Relaxed structures: Fm-3m KCl(100) on P42/ncm AuI(001)

1 cell of KCl(100) on 1 of AuI(001), with [01-1] along [100]; the film is strained by −3.1% and −3.1% in the plane and +0.8% along its normal. The learned potential PET-MAD placed the film on the substrate, for up to three pairs of terminations. DFT then relaxed up to 6 Å on each side of the interface, with the rest of the substrate held and the rest of the film rigid, and the same atoms of each slab alone.

The interface (6 Au, 6 Cl, 6 I and 6 K atoms), relaxed in r2SCAN+rVV10:
24
Lattice="4.2777 0 0 0 4.2777 0 0 0 50.4" pbc="T T F"
I 0 2.143 6.538
Au 1.066 1.072 8.702
Au 3.212 3.21 8.703
I 2.139 0 10.863
I 0 2.139 13.57
Au 3.208 1.069 15.716
Au 1.069 3.208 15.716
I 2.139 0 17.863
I 0.008 2.128 20.588
Au 1.073 1.043 22.731
Au 3.214 3.205 22.731
I 2.135 4.254 24.888
K 2.172 2.086 28.164
Cl 0.032 4.224 28.155
Cl 2.17 2.064 31.279
K 0.032 4.203 31.297
K 2.172 2.061 34.43
Cl 0.033 4.2 34.43
Cl 2.172 2.061 37.574
K 0.033 4.2 37.574
K 2.179 2.066 40.715
Cl 0.038 4.204 40.716
K 0.033 4.203 43.833
Cl 2.171 2.064 43.856

The strained slab of Fm-3m KCl(100) alone (6 Cl and 6 K atoms), relaxed in r2SCAN+rVV10:
12
Lattice="4.2777 0 0 0 4.2777 0 0 0 28.8" pbc="T T F"
Cl 0.035 4.212 6.545
K 2.174 2.075 6.565
Cl 2.17 2.063 9.683
K 0.032 4.202 9.686
K 2.173 2.057 12.828
Cl 0.034 4.196 12.828
Cl 2.173 2.057 15.972
K 0.034 4.196 15.972
K 2.179 2.061 19.114
Cl 0.039 4.2 19.115
K 0.034 4.198 22.232
Cl 2.172 2.06 22.255
